Relaxed structures: R-3m KLaTe2(11-20) on Fd-3m Si(100)

2 cells of KLaTe2(11-20) on 9 of Si(100), with [1-10-1] along [01-3]; the film is strained by +0.7% and +0.2% in the plane and −0.2% along its normal. The learned potential PET-MAD placed the film on the substrate, for up to three pairs of terminations. DFT then relaxed up to 6 Å on each side of the interface, with the rest of the substrate held and the rest of the film rigid, and the same atoms of each slab alone.

The interface (18 H, 16 K, 16 La, 153 Si and 32 Te atoms), relaxed in r2SCAN+rVV10:
235
Lattice="3.8403 7.6806 0 -15.3612 3.8403 0 0 0 56" pbc="T T F"
H -5.758 1.659 7.18
H -1.917 1.659 7.18
H -13.438 5.5 7.18
H -9.598 5.5 7.18
H -5.758 5.5 7.18
H -1.917 5.5 7.18
H 1.923 5.5 7.18
H -9.598 9.34 7.18
H -5.758 9.34 7.18
H -13.447 3.691 8.33
H -9.606 3.691 8.33
H -5.766 3.69 8.33
H -1.926 3.691 8.33
H -13.447 7.531 8.33
H -9.606 7.531 8.33
H -5.766 7.531 8.33
H -1.926 7.531 8.33
H 1.915 7.531 8.33
Si -5.761 2.223 8.554
Si -1.92 2.223 8.554
Si -13.441 6.063 8.554
Si -9.601 6.063 8.554
Si -5.761 6.063 8.554
Si -1.92 6.063 8.554
Si 1.92 6.063 8.554
Si -9.601 9.904 8.554
Si -5.761 9.904 8.554
Si -3.842 1.895 9.845
Si -0.001 1.895 9.845
Si -11.522 5.736 9.845
Si -7.682 5.736 9.845
Si -3.842 5.736 9.845
Si -0.001 5.736 9.845
Si -11.522 9.576 9.845
Si -7.682 9.576 9.845
Si -3.842 9.576 9.845
Si -11.521 3.818 11.201
Si -7.68 3.818 11.201
Si -3.84 3.818 11.201
Si 0 3.818 11.201
Si -11.521 7.658 11.201
Si -7.68 7.658 11.201
Si -3.84 7.658 11.201
Si 0 7.658 11.201
Si -11.521 11.498 11.201
Si -13.441 3.842 12.557
Si -9.601 3.842 12.557
Si -5.761 3.842 12.557
Si -1.921 3.842 12.557
Si 1.92 3.842 12.557
Si -9.601 7.683 12.557
Si -5.761 7.683 12.557
Si -1.921 7.683 12.557
Si 1.92 7.683 12.557
Si -5.76 1.92 13.912
Si -1.92 1.92 13.912
Si -13.441 5.76 13.912
Si -9.601 5.76 13.912
Si -5.76 5.76 13.912
Si -1.92 5.76 13.912
Si 1.92 5.76 13.912
Si -9.601 9.601 13.912
Si -5.76 9.601 13.912
Si -7.681 1.92 15.27
Si -3.84 1.92 15.27
Si 0 1.92 15.27
Si -11.521 5.76 15.27
Si -7.681 5.76 15.27
Si -3.84 5.76 15.27
Si 0 5.76 15.27
Si -11.521 9.601 15.27
Si -7.681 9.601 15.27
Si 0 0 16.628
Si -11.521 3.84 16.628
Si -7.681 3.84 16.628
Si -3.84 3.84 16.628
Si 0 3.84 16.628
Si -11.521 7.681 16.628
Si -7.681 7.681 16.628
Si -3.84 7.681 16.628
Si 0 7.681 16.628
Si -13.441 3.84 17.985
Si -9.601 3.84 17.985
Si -5.76 3.84 17.985
Si -1.92 3.84 17.985
Si 1.92 3.84 17.985
Si -9.601 7.681 17.985
Si -5.76 7.681 17.985
Si -1.92 7.681 17.985
Si 1.92 7.681 17.985
Si -5.76 1.92 19.343
Si -1.92 1.92 19.343
Si -13.441 5.76 19.343
Si -9.601 5.76 19.343
Si -5.76 5.76 19.343
Si -1.92 5.76 19.343
Si 1.92 5.76 19.343
Si -9.601 9.601 19.343
Si -5.76 9.601 19.343
Si -7.681 1.92 20.701
Si -3.84 1.92 20.701
Si 0 1.92 20.701
Si -11.521 5.76 20.701
Si -7.681 5.76 20.701
Si -3.84 5.76 20.701
Si 0 5.76 20.701
Si -11.521 9.601 20.701
Si -7.681 9.601 20.701
Si 0 0 22.059
Si -11.521 3.84 22.059
Si -7.681 3.84 22.059
Si -3.84 3.84 22.059
Si 0 3.84 22.059
Si -11.521 7.681 22.059
Si -7.681 7.681 22.059
Si -3.84 7.681 22.059
Si 0 7.681 22.059
Si -13.441 3.84 23.416
Si -9.601 3.84 23.416
Si -5.76 3.84 23.416
Si -1.92 3.84 23.416
Si 1.92 3.84 23.416
Si -9.601 7.681 23.416
Si -5.76 7.681 23.416
Si -1.92 7.681 23.416
Si 1.92 7.681 23.416
Si -5.76 1.92 24.774
Si -1.92 1.92 24.774
Si -13.441 5.76 24.774
Si -9.601 5.76 24.774
Si -5.76 5.76 24.774
Si -1.92 5.76 24.774
Si 1.92 5.76 24.774
Si -9.601 9.601 24.774
Si -5.76 9.601 24.774
Si -3.838 1.855 26.086
Si -7.689 2.024 26.125
Si 0.003 1.951 26.121
Si -11.503 5.703 26.138
Si 0.004 5.698 26.123
Si -3.84 5.78 26.081
Si -11.515 9.677 26.145
Si -7.697 5.794 26.202
Si -7.692 9.533 26.191
Si -3.854 3.81 27.337
Si 0.059 7.608 27.446
Si -11.441 7.69 27.367
Si -3.843 7.75 27.36
Si -0.022 3.812 27.542
Si -0.032 0.116 27.551
Si -11.543 3.763 27.559
Si -7.711 3.896 27.613
Si -7.73 7.66 27.693
Si -1.924 7.614 28.657
Si -13.337 7.775 28.695
Si -2.041 3.819 28.795
Si -5.662 3.923 28.823
Si -5.625 7.557 28.849
Si -13.493 3.801 28.934
Si 1.901 7.66 28.941
Si -9.671 3.901 29.023
Si -9.765 7.692 29.028
Si -5.245 1.864 29.854
Si -12.731 5.884 29.891
Si -2.421 5.77 29.983
Si -2.787 1.949 30.072
Si 2.604 5.719 30.068
Si -4.943 5.733 30.186
Si -5.522 9.47 30.2
Si -10.363 9.64 30.325
Si -10.358 5.763 30.387
Te -3.323 9.257 31.766
Te -7.237 8.705 31.962
K -7.682 5.092 32.166
La -12.633 3.883 32.278
Te -13.64 6.885 32.31
Te -2.624 2.621 32.584
La -3.249 5.831 32.722
K 1.517 6.835 32.705
K -10.75 7.709 34.143
La -0.168 2.825 34.742
Te -11.007 11.184 34.723
K -5.115 2.039 34.841
Te -10.46 4.253 34.784
Te -5.509 5.637 34.922
Te -0.897 6.104 34.868
La -6.024 8.847 34.9
Te -2.456 2.647 37.113
La -12.719 3.909 37.114
K -7.92 4.871 37.115
La -3.119 5.829 37.114
K 1.681 6.792 37.115
Te -13.381 7.096 37.116
Te -8.216 8.407 37.113
Te -3.781 9.016 37.116
K -5.04 1.991 39.457
La -0.238 2.949 39.456
Te -10.501 4.216 39.458
Te -5.336 5.527 39.455
Te -0.9 6.136 39.458
K -10.8 7.752 39.457
La -5.999 8.709 39.456
Te -11.096 11.287 39.455
Te -2.456 2.647 41.797
La -12.719 3.909 41.798
K -7.92 4.871 41.799
La -3.119 5.829 41.798
K 1.681 6.792 41.799
Te -13.381 7.096 41.8
Te -8.216 8.407 41.797
Te -3.781 9.016 41.8
K -5.04 1.991 44.141
La -0.238 2.949 44.14
Te -10.501 4.216 44.142
Te -5.336 5.527 44.14
Te -0.9 6.136 44.142
K -10.8 7.752 44.141
La -5.999 8.709 44.14
Te -11.096 11.287 44.14
Te -2.535 2.632 46.463
K -7.92 4.869 46.51
K 1.68 6.789 46.51
Te -13.302 7.111 46.462
Te -8.295 8.393 46.463
Te -3.701 9.031 46.462
La -12.718 3.911 46.642
La -3.117 5.831 46.642
La -0.238 2.954 48.489
La -5.998 8.715 48.489
K -5.037 1.991 48.843
Te -10.404 4.053 48.848
Te -0.803 5.973 48.848
K -10.797 7.751 48.843
Te -15.027 3.779 48.853
Te -5.426 5.699 48.853

The strained slab of R-3m KLaTe2(11-20) alone (16 K, 16 La and 32 Te atoms), relaxed in r2SCAN+rVV10:
64
Lattice="3.8403 7.6806 0 -15.3612 3.8403 0 0 0 30.24" pbc="T T F"
Te -2.479 2.851 6.894
K -7.889 4.907 6.885
K 1.712 6.827 6.885
Te -13.294 6.964 6.896
Te -8.24 8.611 6.894
Te -3.693 8.884 6.896
La -12.689 3.947 7.233
La -3.088 5.867 7.233
La -0.207 2.986 9.129
La -5.968 8.747 9.129
K -5.008 2.024 9.216
K -10.769 7.785 9.216
Te -10.396 4.278 9.281
Te -5.382 5.534 9.279
Te -0.795 6.198 9.281
Te -11.143 11.294 9.279
Te -2.426 2.68 11.606
La -12.69 3.942 11.607
K -7.891 4.905 11.608
La -3.089 5.862 11.607
K 1.71 6.825 11.608
Te -13.352 7.13 11.609
Te -8.187 8.44 11.606
Te -3.751 9.05 11.609
K -5.01 2.025 13.95
La -0.209 2.982 13.949
Te -5.306 5.56 13.948
K -10.771 7.785 13.95
La -5.969 8.742 13.949
Te -11.067 11.321 13.948
Te -10.472 4.249 13.951
Te -0.871 6.169 13.951
Te -2.426 2.68 16.29
La -12.69 3.942 16.291
K -7.891 4.905 16.292
La -3.089 5.862 16.291
K 1.71 6.825 16.292
Te -13.352 7.13 16.293
Te -8.187 8.44 16.29
Te -3.751 9.05 16.293
K -5.01 2.025 18.634
La -0.209 2.982 18.633
Te -10.472 4.249 18.635
Te -5.306 5.56 18.633
Te -0.871 6.169 18.635
K -10.771 7.785 18.634
La -5.969 8.742 18.633
Te -11.067 11.321 18.633
Te -2.505 2.666 20.956
K -7.891 4.902 21.003
K 1.71 6.822 21.003
Te -13.272 7.144 20.955
Te -8.266 8.426 20.956
Te -3.671 9.065 20.955
La -12.689 3.944 21.135
La -3.088 5.864 21.135
La -0.209 2.988 22.982
La -5.969 8.748 22.982
K -5.007 2.025 23.336
Te -14.997 3.813 23.346
Te -10.374 4.087 23.341
Te -5.397 5.733 23.346
Te -0.773 6.007 23.341
K -10.768 7.785 23.336
